Relaxed crystal structures

MgAl2ZrN4 (P-3m1), relaxed in r2SCAN:
{"group": "P-3m1", "cell": {"a": 3.155, "c": 10.374}, "sites": [["Zr", "1a", 0, 0, 0], ["Mg", "1b", 0, 0, 0.5], ["N", "2d", "1/3", "2/3", 0.1135], ["Al", "2d", "1/3", "2/3", 0.2857], ["N", "2d", "2/3", "1/3", 0.3647]]}

Li6HfZr2N6 (P-31m), relaxed in r2SCAN:
{"group": "P-31m", "cell": {"a": 5.659, "c": 5.426}, "sites": [["Hf", "1a", 0, 0, 0], ["Zr", "2c", "1/3", "2/3", 0], ["N", "6k", 0.3312, 0, 0.2225], ["Li", "6k", 0.3331, 0, 0.616]]}

Li6UZr2N6 (P-31m), relaxed in r2SCAN:
{"group": "P-31m", "cell": {"a": 5.808, "c": 5.444}, "sites": [["U", "1a", 0, 0, 0], ["Zr", "2c", "1/3", "2/3", 0], ["N", "6k", 0.3357, 0, 0.2242], ["Li", "6k", 0.3363, 0, 0.6129]]}

Li6PuZr2N6 (P-31m), relaxed in r2SCAN:
{"group": "P-31m", "cell": {"a": 5.804, "c": 5.437}, "sites": [["Pu", "1a", 0, 0, 0], ["Zr", "2c", "1/3", "2/3", 0], ["N", "6k", 0.3413, 0, 0.2243], ["Li", "6k", 0.336, 0, 0.6127]]}

MgSc3ZrN5 (Cm), relaxed in r2SCAN:
{"group": "Cm", "cell": {"a": 10.078, "b": 4.481, "c": 7.122, "beta": 134.83}, "sites": [["Zr", "2a", 0, 0, 0], ["Mg", "2a", 0.3999, 0, 0.1986], ["Sc", "2a", 0.8026, 0, 0.3959], ["Sc", "2a", 0.1951, 0, 0.5918], ["Sc", "2a", 0.6019, 0, 0.7962], ["N", "2a", 0.5047, 0, -0.0047], ["N", "2a", 0.9019, 0, 0.1951], ["N", "2a", 0.2927, 0, 0.3927], ["N", "2a", 0.708, 0, 0.6107], ["N", "2a", 0.0919, 0, 0.7863]]}

Li6ScZr2N5 (Cm), relaxed in r2SCANh:
{"group": "Cm", "cell": {"a": 5.71, "b": 9.861, "c": 5.442, "beta": 90.07}, "sites": [["Sc", "2a", 0.982, 0, 0.985], ["Zr", "4b", 0.0148, 0.3228, 0.9803], ["N", "4b", 0.8333, 0.1689, 0.2127], ["N", "2a", 0.663, 0, 0.7743], ["N", "4b", 0.1711, 0.1679, 0.773], ["Li", "2a", 0.3318, 0, 0.6333], ["Li", "4b", 0.8368, 0.1639, 0.6021], ["Li", "2a", 0.676, 0, 0.3751], ["Li", "4b", 0.1639, 0.1706, 0.3773]]}

Li18ScHf3Zr5N17 (P1), relaxed in r2SCAN:
{"group": "P1", "cell": {"a": 9.82, "b": 9.815, "c": 5.433, "alpha": 90.04, "beta": 89.97, "gamma": 120.05}, "sites": [["Sc", "1a", 0.9948, 0.9906, 0.9872], ["Hf", "1a", 0.3311, 0.0002, -0.0024], ["Hf", "1a", 0.9935, 0.3383, 0.9794], ["Hf", "1a", 0.6694, 0.6714, 0.0062], ["Zr", "1a", 0.3333, 0.6675, 0.0067], ["Zr", "1a", 0.6657, 0.3322, 0.0056], ["Zr", "1a", 0.343, 0.3378, 0.9794], ["Zr", "1a", 0.6688, 0.0002, -0.0023], ["Zr", "1a", 0.0012, 0.6718, 0.0066], ["N", "1a", 0.1104, 0.554, 0.2218], ["N", "1a", 0.1135, 0.8889, 0.2223], ["N", "1a", 0.4441, 0.2221, 0.2209], ["N", "1a", 0.4447, 0.5561, 0.2222], ["N", "1a", 0.4433, 0.8892, 0.2223], ["N", "1a", 0.7797, 0.2245, 0.2205], ["N", "1a", 0.7768, 0.5567, 0.224], ["N", "1a", 0.7748, 0.8869, 0.2223], ["N", "1a", 0.2248, 0.1133, 0.7802], ["N", "1a", 0.2191, 0.4411, 0.7804], ["N", "1a", 0.2226, 0.78, 0.7778], ["N", "1a", 0.5544, 0.1114, 0.7764], ["N", "1a", 0.5547, 0.4449, 0.7765], ["N", "1a", 0.5567, 0.7778, 0.778], ["N", "1a", 0.8903, 0.1156, 0.7804], ["N", "1a", 0.8897, 0.4428, 0.7758], ["N", "1a", 0.8863, 0.7756, 0.7791], ["Li", "1a", 0.1087, 0.2175, 0.6355], ["Li", "1a", 0.1138, 0.5615, 0.6135], ["Li", "1a", 0.1095, 0.8881, 0.6174], ["Li", "1a", 0.4474, 0.221, 0.6118], ["Li", "1a", 0.447, 0.5614, 0.6133], ["Li", "1a", 0.4439, 0.8884, 0.6194], ["Li", "1a", 0.7731, 0.221, 0.6115], ["Li", "1a", 0.7781, 0.5568, 0.616], ["Li", "1a", 0.7779, 0.888, 0.6169], ["Li", "1a", 0.225, 0.1072, 0.3844], ["Li", "1a", 0.2224, 0.4461, 0.3854], ["Li", "1a", 0.2244, 0.7819, 0.3843], ["Li", "1a", 0.5531, 0.1072, 0.3809], ["Li", "1a", 0.5521, 0.4441, 0.3825], ["Li", "1a", 0.5565, 0.7814, 0.3841], ["Li", "1a", 0.8836, 0.1083, 0.3835], ["Li", "1a", 0.8913, 0.444, 0.3829], ["Li", "1a", 0.891, 0.7832, 0.383]]}
